Relaxed structures from a DFT study of these cases:
- Mg on Zn's site near the interface of amorphous HfO2 on amorphous InGaZn4O7
- Mg on Zn's site with added H near the interface of amorphous HfO2 on amorphous InGaZn4O7

They can include metastable forms and reference structures, such as a clean host or a free molecule. Learned potentials proposed many of the starting structures, and made any amorphous part.

A periodic cell (Ga11HHf40In11MgO157Zn43, charge +1), relaxed in r2SCAN:
264
Lattice="11 0 0 0 11 0 0 0 26.5684" pbc="T T T"
O 4.426 8.613 0.075
O 2.976 6.474 0.621
O 10.97 7.124 0.564
In 1.492 2.545 0.845
O 6.792 8.985 0.903
O 9.731 9.499 0.908
Zn 0.147 10.815 1.033
Zn 7.329 7.116 1.099
O 6.169 5.553 1.314
Zn 2.87 8.388 1.345
O 1.881 9.991 1.382
Zn 5.879 1.818 1.461
O 1.322 4.508 1.477
O 5.177 10.993 1.507
In 7.999 10.535 1.574
Zn 4.402 5.989 1.943
O 10.856 1.6 2.001
Zn 3.325 0.075 2.127
Zn 10.177 7.923 2.197
O 7.782 1.469 2.278
O 2.609 1.865 2.49
Zn 5.549 9.192 2.468
O 5.36 3.262 2.619
Ga 9.287 2.379 2.735
O 8.878 4.141 2.653
Zn 6.902 4.369 2.699
O 8.414 7.254 2.776
O 4.26 7.834 2.786
Zn 1.45 5.202 3.237
O 3.429 5.478 3.635
O 7.05 9.979 3.587
Zn 0.955 1.855 3.723
O 0.08 6.511 3.677
In 3.694 3.233 3.766
O 10.245 9.165 3.952
O 3.963 10.546 3.983
In 9.015 5.695 4.119
Zn 5.746 0.194 4.43
O 1.683 3.548 4.45
Zn 8.164 8.627 4.375
O 9.925 1.875 4.474
Ga 3.693 7.165 4.475
O 7.058 4.864 4.625
O 2.175 8.331 4.578
Zn 10.099 10.944 4.688
Ga 0.387 7.935 4.819
O 1.266 0.329 5.113
O 4.956 2.04 5.063
Ga 2.699 10.031 5.153
Zn 6.288 3.362 5.481
O 8.223 7.192 5.659
O 5 7.429 5.72
O 9.981 4.923 5.861
Zn 0.964 4.634 5.955
Zn 9.495 3.03 6.071
Zn 6.471 6.157 6.066
O 8.947 10.521 6.181
O 5.972 10.834 6.431
O 2.197 6 6.491
O 0.018 7.925 6.613
Ga 1.168 1.308 6.701
Zn 4.572 1.251 6.777
O 7.719 2.422 6.75
O 0.352 2.905 6.937
O 5.338 4.553 6.87
Zn 5.224 8.976 6.901
O 3.238 9.602 6.875
Ga 7.643 0.518 6.961
In 9.407 6.536 7.316
Zn 10.122 9.545 7.377
Zn 3.697 5.306 7.492
O 2.796 1.202 7.584
O 0.349 0.082 7.83
Zn 1.822 7.448 7.754
O 7.607 5.53 7.993
O 5.235 2.081 8.448
In 6.604 3.671 8.405
O 6.234 8.317 8.461
Ga 2.546 10.372 8.501
Zn 0.657 3.862 8.687
O 10.673 5.537 8.705
O 9.279 8.358 8.734
O 7.669 0.222 8.787
O 2.602 4.111 8.901
O 3.531 6.842 8.969
O 1.502 8.883 9.022
Zn 3.37 2.369 9.167
Zn 5.807 0.52 9.368
O 4.273 10.321 9.36
Ga 0.262 0.826 9.538
In 6.657 6.463 9.607
Zn 4.49 8.382 9.746
O 10.867 2.54 9.847
In 7.584 9.307 9.881
O 5.376 4.814 10.024
O 2.003 0.443 10.111
In 10.743 8.79 10.268
O 9.954 10.856 10.333
O 7.383 3.038 10.415
Ga 10.254 5.815 10.45
Zn 8.195 1.245 10.544
In 3.303 5.377 10.479
O 8.402 6.08 10.856
O 4.027 2.14 11.042
O 6.106 7.949 10.997
O 0.51 7.003 11.072
O 6.613 10.969 11.146
H 1.387 10.364 11.322
In 3.833 0.02 11.4
Zn 5.619 3.33 11.372
O 8.877 8.85 11.523
Zn 8.378 4.232 11.631
O 10.368 4.481 11.722
O 3.773 8.994 11.729
Zn 10.759 2.589 11.795
O 1.013 9.703 11.946
Mg 2.102 7.941 11.99
O 2.172 4.478 12.084
O 3.763 6.503 12.23
O 9.103 1.535 12.344
Zn 2.608 2.601 12.28
Zn 9.535 10.562 12.272
Zn 8.237 7.325 12.523
Ga 5.034 7.805 12.61
O 1.007 1.702 12.984
Zn 0.57 5.472 13.01
Zn 6.424 10.921 13.101
O 5.203 3.917 13.186
O 4.453 0.456 13.363
O 6.525 6.982 13.467
O 8.236 4.118 13.569
Zn 3.509 5.011 13.558
O 1.429 7.205 13.665
O 9.565 6.65 13.835
Zn 0.962 10.848 13.792
O 6.726 1.688 13.968
Ga 8.437 2.308 13.953
Zn 6.505 5.05 14.004
O 10.167 9.943 13.968
O 3.041 2.845 14.257
Zn 10.755 8.092 14.3
O 7.17 9.604 14.296
O 4.529 8.302 14.51
O 0 4.252 14.597
Hf 4.947 2.264 14.727
O 2.186 9.75 14.856
Zn 4.099 10.254 14.895
Hf 1.182 2.654 14.995
O 9.468 1.545 15.262
Hf 9.324 5.236 15.291
Hf 2.571 7.673 15.314
O 3.094 5.698 15.368
Hf 6.559 7.836 15.502
Hf 8.767 10.271 15.463
O 7.312 5.885 15.628
O 1.013 0.854 15.673
O 5.157 3.794 16.019
O 4.757 0.748 16.101
O 0.69 7.857 16.112
O 8.477 8.321 16.135
O 8.24 3.737 16.21
O 7.58 0.485 16.566
O 10.31 9.929 16.695
O 1.94 3.305 16.756
O 5.356 6.597 16.933
O 5.859 9.138 16.943
Hf 1.371 10.243 16.902
Hf 3.425 4.691 17.14
O 9.825 5.982 17.072
O 2.99 8.789 17.057
Hf 8.804 2.077 17.25
Hf 6.672 4.723 17.373
Hf 10.208 7.944 17.514
Hf 5.883 0.096 17.696
O 2.009 0.666 18.117
O 10.311 3.491 18.06
Hf 4.496 7.947 18.151
O 10.218 0.997 18.314
O 7.302 2.901 18.342
O 2.988 6.284 18.311
Hf 0.968 2.284 18.504
O 4.936 4.31 18.482
O 0.558 9.232 18.64
O 7.724 5.854 18.724
O 8.845 8.66 18.928
O 7.516 0.31 19.031
O 4.75 9.9 18.968
O 5.135 1.52 19.206
O 2.351 3.837 19.166
Hf 9.616 5.108 19.165
O 0.204 6.676 19.183
Hf 9.353 10.619 19.599
O 5.648 7.426 19.803
Hf 4.224 3.266 20.075
Hf 1.824 5.675 20.083
Hf 7.242 2.031 20.344
Hf 7.693 7.672 20.265
O 8.686 3.655 20.394
O 0.672 2.024 20.5
Hf 1.163 8.876 20.465
Hf 4.411 0.012 20.57
O 2.741 7.563 20.646
O 2.451 10.382 20.644
O 10.974 4.666 20.751
O 9.012 1.153 20.856
O 8.996 6.394 20.937
O 10.893 10.386 21.044
O 5.921 3.458 21.103
O 3.389 1.723 21.184
O 3.553 4.972 21.198
O 8.368 9.529 21.281
O 6.201 0.546 21.445
Hf 10.057 2.769 21.569
Hf 4.721 7.382 21.66
Hf 1.627 0.815 21.884
O 4.768 9.449 21.862
O 10.986 7.97 22.042
O 6.751 7.967 22.134
O 1.412 5.913 22.321
Hf 10.213 5.91 22.485
O 5.748 5.892 22.634
O 7.849 2.55 22.664
Hf 6.663 10.02 22.678
O 1.702 3.154 22.892
Hf 9.954 9.879 22.873
O 10.855 1.159 22.962
Hf 6.539 4.081 22.989
O 1.562 9.72 23.017
Hf 2.909 4.603 23.127
O 10.308 3.955 23.22
O 3.602 7.356 23.357
O 8.283 5.489 23.45
Hf 1.564 7.686 23.464
O 8.325 10.895 23.544
O 4.616 3.481 23.627
O 2.43 0.958 23.8
O 8.884 8.264 23.771
Hf 7.139 7.092 24.092
O 5.74 0.627 24.247
Hf 0.513 2.475 24.517
O 10.974 6.729 24.488
O 6.117 8.918 24.473
Hf 7.766 1.504 24.638
O 2.46 5.691 24.808
O 10.769 9.72 24.797
Hf 4.087 1.884 24.872
Zn 9.132 4.155 24.915
O 7.182 3.574 24.979
Hf 1.855 10.428 25.036
O 9.545 2.11 25.127
O 5.633 6.115 25.24
O 2.143 8.403 25.291
Hf 3.94 7.148 25.436
O 2.391 2.951 25.549
Hf 9.868 8.112 25.66
O 3.683 0.037 25.791
O 10.981 4.126 25.754
O 8.2 7.023 25.914
O 0.835 0.914 26.049
Hf 5.588 10.196 26.037
O 7.32 0.376 26.293
Zn 5.922 4.404 26.271
O 5.095 2.627 26.413
Hf 1.108 5.661 26.392

A periodic cell (Ga11HHf40In11MgO157Zn43, charge -1), relaxed in r2SCAN:
264
Lattice="11 0 0 0 11 0 0 0 26.5684" pbc="T T T"
O 4.395 8.595 0.138
O 10.95 7.099 0.557
O 2.954 6.457 0.665
In 1.464 2.501 0.849
O 6.774 8.947 0.924
O 9.718 9.478 0.878
Zn 7.349 7.088 1.12
Zn 0.15 10.77 1.057
O 6.179 5.529 1.315
Zn 5.907 1.771 1.434
O 1.875 9.954 1.433
O 1.281 4.464 1.476
Zn 2.871 8.35 1.464
O 5.176 10.957 1.521
In 7.99 10.487 1.601
O 10.858 1.556 2.028
Zn 4.436 6.006 1.979
Zn 3.33 0.045 2.142
Zn 10.162 7.912 2.188
O 7.807 1.425 2.312
O 2.63 1.844 2.471
Zn 5.545 9.117 2.525
O 5.404 3.223 2.576
O 8.905 4.11 2.684
Zn 6.929 4.347 2.698
Ga 9.302 2.346 2.789
O 8.425 7.243 2.78
O 4.233 7.787 2.883
Zn 1.478 5.169 3.217
O 3.461 5.4 3.601
O 0.119 6.503 3.645
O 7.047 9.947 3.589
Zn 0.99 1.828 3.713
In 3.742 3.199 3.74
O 10.261 9.173 3.914
O 3.984 10.583 4.001
In 9.036 5.715 4.125
Zn 5.783 0.22 4.399
O 1.721 3.514 4.432
O 9.968 1.869 4.525
O 2.186 8.362 4.545
Zn 8.223 8.741 4.536
O 7.089 4.878 4.614
Ga 3.597 7.02 4.634
Ga 0.407 7.949 4.767
Zn 10.16 10.933 4.757
O 5.037 2.054 5.033
O 1.269 0.298 5.094
Ga 2.738 10.028 5.164
Zn 6.382 3.353 5.48
O 8.265 7.2 5.679
O 5.053 7.405 5.699
Zn 1.048 4.709 5.896
O 10.043 4.973 5.861
Zn 9.576 3.074 6.114
Zn 6.512 6.152 6.077
O 8.895 10.342 6.11
O 2.402 6.103 6.189
O 6.013 10.834 6.39
Ga 1.183 1.388 6.63
O 0.1 7.921 6.572
O 7.788 2.411 6.714
Zn 4.696 1.305 6.781
O 5.365 4.522 6.843
Zn 5.322 8.972 6.819
Ga 7.704 0.488 6.935
O 0.482 3.043 6.917
O 3.282 9.481 6.877
In 9.46 6.598 7.338
O 2.851 1.14 7.369
Zn 10.283 9.578 7.418
Zn 3.715 5.299 7.455
Zn 2.01 7.677 7.562
O 0.002 0.418 7.665
O 7.62 5.565 7.981
In 6.594 3.701 8.414
O 6.251 8.368 8.441
Ga 2.681 10.491 8.45
O 5.248 2.088 8.476
O 7.702 0.289 8.749
Zn 0.661 3.92 8.721
O 10.689 5.595 8.732
O 1.34 9.204 8.722
O 3.482 6.837 8.755
O 9.39 8.413 8.762
O 2.619 4.136 8.866
Zn 3.327 2.358 9.211
Ga 0.222 0.974 9.419
O 4.258 10.425 9.494
Zn 5.79 0.635 9.626
In 6.712 6.509 9.613
Zn 4.533 8.416 9.646
O 2.019 0.794 9.812
O 10.678 2.648 9.819
In 7.699 9.371 9.824
O 5.362 4.909 10.026
In 10.962 9.006 10.346
Zn 8.31 1.379 10.425
O 7.393 3.141 10.401
In 3.307 5.519 10.428
O 10.075 10.937 10.365
Ga 10.294 5.968 10.467
H 3.24 8.543 10.668
O 8.438 6.155 10.872
O 6.109 8.009 10.94
O 4.101 2.09 11.021
O 0.583 7.148 11.037
O 6.929 0.018 11.111
Zn 5.589 3.356 11.351
O 8.973 8.901 11.513
In 3.325 10.911 11.486
Zn 8.429 4.303 11.635
O 10.425 4.61 11.734
Zn 10.797 2.688 11.773
O 2.276 4.563 12.03
O 1.508 9.854 11.983
Mg 2.129 7.939 12.07
O 9.111 1.642 12.298
O 3.791 6.715 12.266
Zn 9.439 10.672 12.255
Zn 2.767 2.644 12.381
Zn 8.297 7.414 12.542
Ga 5.169 7.917 12.614
O 4.716 9.726 12.629
Zn 6.387 10.771 12.948
O 1.017 1.873 12.989
Zn 0.626 5.467 13.063
O 5.188 3.968 13.171
O 3.721 0.954 13.429
O 6.575 7.024 13.46
O 8.201 4.122 13.569
Zn 3.529 5.142 13.572
O 1.423 7.184 13.719
Zn 1.05 10.894 13.685
O 6.568 1.599 13.804
Ga 8.286 2.287 13.864
O 9.551 6.696 13.888
O 10.195 10 13.895
Zn 6.491 5.086 13.984
Zn 10.775 8.15 14.279
O 7.163 9.582 14.302
O 2.975 3.234 14.388
O 10.966 4.308 14.64
Zn 4.085 10.277 14.599
Hf 4.819 2.238 14.656
O 4.525 8.206 14.75
O 2.197 9.749 14.9
Hf 1.162 2.721 14.981
O 9.317 1.533 15.191
Hf 9.296 5.279 15.33
O 3.095 5.758 15.436
Hf 2.576 7.714 15.399
Hf 8.741 10.325 15.381
Hf 6.515 7.839 15.54
O 0.99 0.884 15.608
O 7.274 5.891 15.633
O 4.773 0.687 16.014
O 5.125 3.767 16.034
O 0.64 7.94 16.132
O 8.47 8.351 16.137
O 8.224 3.769 16.24
O 7.542 0.466 16.562
O 10.256 10.007 16.63
O 1.862 3.319 16.825
Hf 1.318 10.28 16.855
O 5.372 6.548 17.025
O 5.879 9.094 17.029
Hf 3.411 4.642 17.103
O 9.825 6.024 17.128
Hf 8.751 2.071 17.216
O 2.893 8.752 17.193
Hf 6.614 4.703 17.376
Hf 10.107 8.032 17.455
Hf 5.844 0.062 17.666
O 1.955 0.686 18.089
O 10.268 3.512 18.071
Hf 4.462 7.914 18.191
O 10.156 1.027 18.308
O 7.251 2.84 18.329
O 2.98 6.205 18.339
Hf 0.922 2.295 18.519
O 4.895 4.249 18.504
O 0.346 9.371 18.642
O 7.69 5.802 18.751
O 8.766 8.643 18.931
O 7.484 0.251 19.027
O 4.714 9.871 18.971
O 5.092 1.476 19.217
Hf 9.576 5.102 19.186
O 2.312 3.772 19.259
O 0.287 6.817 19.331
Hf 9.358 10.591 19.567
O 5.631 7.406 19.836
Hf 4.191 3.213 20.089
Hf 1.848 5.651 20.095
Hf 7.207 1.965 20.313
Hf 7.661 7.665 20.296
O 8.65 3.616 20.379
Hf 1.066 8.75 20.374
O 0.628 1.972 20.524
O 2.75 7.553 20.634
O 2.392 10.29 20.579
Hf 4.354 10.95 20.567
O 10.943 4.651 20.747
O 8.98 1.1 20.853
O 8.979 6.382 20.948
O 5.901 3.391 21.117
O 10.874 10.319 21.056
O 3.334 1.648 21.196
O 3.589 4.994 21.203
O 8.346 9.495 21.297
O 6.161 0.499 21.441
Hf 10.01 2.721 21.57
Hf 4.69 7.345 21.672
Hf 1.582 0.697 21.849
O 4.71 9.416 21.896
O 10.956 7.962 22.068
O 6.708 7.956 22.165
O 1.408 5.914 22.323
Hf 10.222 5.873 22.475
O 7.864 2.513 22.679
O 5.75 5.855 22.652
Hf 6.597 10.013 22.716
Hf 9.887 9.844 22.853
O 10.838 1.13 22.953
O 1.743 3.231 22.96
Hf 6.547 4.039 22.98
O 1.631 9.704 23.025
Hf 2.962 4.658 23.148
O 10.307 3.917 23.208
O 3.573 7.26 23.372
O 8.281 5.461 23.451
Hf 1.543 7.69 23.463
O 4.628 3.456 23.636
O 8.284 10.862 23.567
O 2.355 0.971 23.801
O 8.839 8.24 23.785
Hf 7.108 7.051 24.1
O 5.729 0.573 24.24
Hf 0.544 2.447 24.489
O 10.964 6.701 24.485
O 6.063 8.868 24.511
Hf 7.761 1.482 24.663
O 10.772 9.659 24.752
Hf 4.064 1.86 24.859
Zn 9.142 4.118 24.902
O 2.464 5.648 24.868
O 7.183 3.553 24.982
Hf 1.838 10.406 25.028
O 9.547 2.075 25.115
O 5.597 6.09 25.26
O 2.143 8.383 25.29
Hf 3.91 7.137 25.483
O 2.401 2.89 25.593
Hf 9.849 8.078 25.649
O 10.989 4.088 25.742
O 3.669 0.002 25.77
O 8.186 6.982 25.916
O 0.812 0.867 26.058
Hf 5.566 10.16 26.071
O 7.295 0.361 26.324
Zn 5.908 4.376 26.276
O 5.112 2.577 26.383
Hf 1.092 5.63 26.408

A periodic cell (Ga11HHf40In11MgO157Zn43, charge +1), relaxed in r2SCAN:
264
Lattice="11 0 0 0 11 0 0 0 26.5684" pbc="T T T"
O 4.389 8.6 0.141
O 10.952 7.107 0.554
O 2.945 6.465 0.659
In 1.48 2.505 0.838
O 6.771 8.958 0.912
O 9.715 9.486 0.88
Zn 0.153 10.777 1.038
Zn 7.327 7.095 1.093
O 6.162 5.54 1.31
Zn 5.892 1.777 1.433
Zn 2.844 8.354 1.436
O 1.286 4.464 1.477
O 1.851 9.952 1.496
O 5.158 10.963 1.528
In 7.983 10.504 1.574
O 10.857 1.564 2.013
Zn 4.415 6.006 1.963
Zn 3.318 0.042 2.163
Zn 10.168 7.92 2.17
O 7.797 1.432 2.3
O 2.619 1.844 2.477
Zn 5.52 9.13 2.483
O 5.398 3.226 2.588
O 8.892 4.125 2.638
Ga 9.296 2.362 2.734
Zn 6.917 4.356 2.677
O 8.419 7.24 2.764
O 4.223 7.794 2.871
Zn 1.466 5.164 3.22
O 3.445 5.405 3.602
O 7.023 9.945 3.577
Zn 0.976 1.83 3.71
In 3.727 3.199 3.731
O 0.103 6.495 3.658
O 10.23 9.156 3.922
O 3.967 10.583 4.038
In 9.048 5.686 4.091
Zn 5.776 0.195 4.417
O 1.712 3.505 4.446
Zn 8.167 8.627 4.365
O 9.94 1.89 4.484
O 7.094 4.874 4.609
Ga 3.6 7.041 4.582
O 2.169 8.348 4.567
Zn 10.092 10.952 4.631
Ga 0.389 7.942 4.774
O 5.03 2.041 5.023
O 1.223 0.277 5.094
Ga 2.701 10.024 5.171
Zn 6.349 3.36 5.442
O 8.268 7.188 5.637
O 5.017 7.382 5.71
Zn 1.035 4.65 5.912
O 10.039 4.935 5.852
Zn 6.503 6.151 6.047
Zn 9.533 3.044 6.077
O 8.861 10.504 6.063
O 2.336 6.081 6.219
O 5.979 10.843 6.456
O 0.081 7.952 6.595
Ga 1.145 1.295 6.657
Zn 4.631 1.316 6.748
O 7.737 2.45 6.749
O 5.328 4.5 6.839
Zn 5.277 8.961 6.806
O 0.409 2.936 6.934
O 3.225 9.47 6.901
Ga 7.657 0.547 6.958
Zn 10.088 9.573 7.213
In 9.444 6.528 7.277
O 2.83 1.109 7.392
Zn 3.701 5.326 7.411
Zn 2.021 7.676 7.528
O 0.156 0.18 7.78
O 7.604 5.55 7.951
In 6.562 3.697 8.389
O 6.217 8.342 8.404
O 5.215 2.054 8.484
Ga 2.666 10.441 8.504
O 9.214 8.416 8.592
Zn 0.591 3.847 8.707
O 10.666 5.564 8.724
O 3.497 6.857 8.732
O 7.804 0.308 8.787
O 2.544 4.151 8.893
O 1.567 8.999 9.001
Zn 3.305 2.392 9.186
Zn 5.745 0.565 9.526
Ga 0.305 0.9 9.476
In 6.731 6.503 9.587
O 4.233 10.251 9.607
Zn 4.507 8.287 9.673
O 2.127 0.811 9.842
O 10.619 2.531 9.816
In 7.536 9.379 9.802
O 5.339 4.949 10.016
In 10.712 8.782 9.998
O 7.348 3.215 10.406
In 3.289 5.54 10.392
Zn 8.155 1.453 10.472
Ga 10.283 5.867 10.469
O 10.658 10.738 10.694
O 8.447 6.135 10.86
O 6.192 8.038 10.925
O 6.816 0.08 11.082
O 4.053 2.242 11.052
O 0.444 7.168 11.054
Zn 5.57 3.456 11.369
O 8.896 8.925 11.387
In 3.557 0.143 11.532
O 3.708 7.362 11.543
H 1.084 10.388 11.494
Zn 8.423 4.318 11.655
O 10.476 4.544 11.734
Zn 10.747 2.607 11.779
Mg 1.952 8.024 11.979
O 1.785 10.012 12.085
O 2.406 4.765 12.159
Zn 9.433 10.606 12.227
O 9.064 1.571 12.264
Zn 2.72 2.755 12.425
Zn 8.268 7.441 12.497
Ga 5.148 8.005 12.587
O 4.787 9.826 12.642
O 1.014 1.91 13.015
Zn 6.461 10.821 12.98
Zn 0.603 5.518 13.082
O 5.164 4.044 13.196
O 6.528 7.023 13.4
O 3.749 1.023 13.47
O 8.215 4.114 13.555
O 1.478 7.237 13.662
O 6.577 1.643 13.816
Zn 3.515 5.032 13.794
O 9.549 6.705 13.828
Ga 8.307 2.287 13.878
O 10.261 9.993 13.857
Zn 1.047 10.994 13.856
Zn 6.519 5.105 13.983
O 7.253 9.573 14.245
Zn 10.771 8.133 14.306
O 2.95 3.214 14.437
O 10.971 4.368 14.638
O 4.515 8.176 14.621
Zn 4.091 10.306 14.599
Hf 4.84 2.262 14.71
O 2.211 9.796 14.946
Hf 1.124 2.767 15.044
O 9.379 1.548 15.169
Hf 9.294 5.313 15.339
Hf 2.568 7.747 15.389
Hf 8.802 10.313 15.385
O 3.076 5.79 15.498
Hf 6.535 7.857 15.51
O 7.283 5.914 15.607
O 1.002 0.932 15.683
O 4.792 0.706 16.019
O 5.099 3.811 16.047
O 0.644 7.829 16.1
O 8.492 8.35 16.125
O 8.232 3.776 16.206
O 7.587 0.457 16.534
O 10.341 9.96 16.586
O 1.835 3.372 16.845
Hf 1.376 10.317 16.934
O 5.391 6.583 16.998
O 5.864 9.126 16.953
O 9.809 6.021 17.139
Hf 8.77 2.087 17.217
Hf 3.394 4.678 17.2
O 2.911 8.77 17.18
Hf 6.62 4.717 17.375
Hf 10.159 8.017 17.481
Hf 5.877 0.083 17.667
O 2.009 0.738 18.13
O 10.251 3.507 18.07
Hf 4.493 7.932 18.179
O 10.184 1.006 18.277
O 7.259 2.854 18.304
O 3.01 6.266 18.388
Hf 0.917 2.322 18.538
O 4.915 4.277 18.522
O 0.405 9.369 18.634
O 7.681 5.809 18.739
O 8.789 8.66 18.917
O 7.5 0.278 19.006
O 4.752 9.89 18.951
O 5.109 1.499 19.208
O 2.33 3.825 19.231
Hf 9.565 5.117 19.197
O 0.274 6.823 19.3
Hf 9.359 10.607 19.577
O 5.634 7.431 19.832
Hf 4.197 3.233 20.11
Hf 1.825 5.673 20.137
Hf 7.206 1.987 20.311
Hf 7.667 7.699 20.3
O 8.646 3.633 20.374
Hf 1.079 8.782 20.405
O 0.624 2.002 20.523
O 2.4 10.317 20.578
Hf 4.361 10.97 20.553
O 10.938 4.669 20.748
O 2.718 7.562 20.704
O 8.981 1.124 20.84
O 8.97 6.398 20.944
O 5.907 3.411 21.117
O 10.873 10.343 21.051
O 3.341 1.67 21.183
O 3.575 4.99 21.222
O 8.349 9.514 21.281
O 6.164 0.518 21.43
Hf 10 2.744 21.583
Hf 4.694 7.359 21.68
Hf 1.585 0.73 21.852
O 4.71 9.436 21.88
O 10.955 7.963 22.06
O 6.71 7.981 22.164
O 1.396 5.901 22.336
Hf 10.199 5.897 22.497
O 5.762 5.874 22.646
O 7.869 2.53 22.672
Hf 6.586 10.034 22.717
O 1.719 3.203 22.933
Hf 9.895 9.857 22.858
O 10.833 1.139 22.952
Hf 6.545 4.056 22.985
O 1.6 9.709 23.003
O 10.299 3.935 23.218
Hf 2.935 4.632 23.16
O 3.586 7.283 23.378
O 8.277 5.472 23.456
Hf 1.555 7.689 23.452
O 4.623 3.463 23.632
O 8.283 10.871 23.559
O 2.38 0.965 23.783
O 8.85 8.243 23.773
Hf 7.106 7.069 24.096
O 5.722 0.581 24.228
Hf 0.526 2.457 24.495
O 10.966 6.714 24.481
O 6.056 8.881 24.508
Hf 7.758 1.49 24.656
O 10.764 9.684 24.759
Hf 4.066 1.862 24.855
Zn 9.132 4.129 24.916
O 2.457 5.664 24.86
O 7.176 3.557 24.981
Hf 1.835 10.415 25.003
O 9.541 2.079 25.122
O 5.6 6.099 25.256
O 2.142 8.398 25.28
Hf 3.911 7.144 25.478
O 2.393 2.911 25.565
Hf 9.852 8.088 25.643
O 10.979 4.095 25.747
O 3.658 0.01 25.774
O 8.187 6.996 25.909
O 0.823 0.876 26.051
Hf 5.552 10.168 26.063
O 7.276 0.375 26.314
Zn 5.896 4.383 26.267
O 5.096 2.588 26.388
Hf 1.089 5.633 26.406
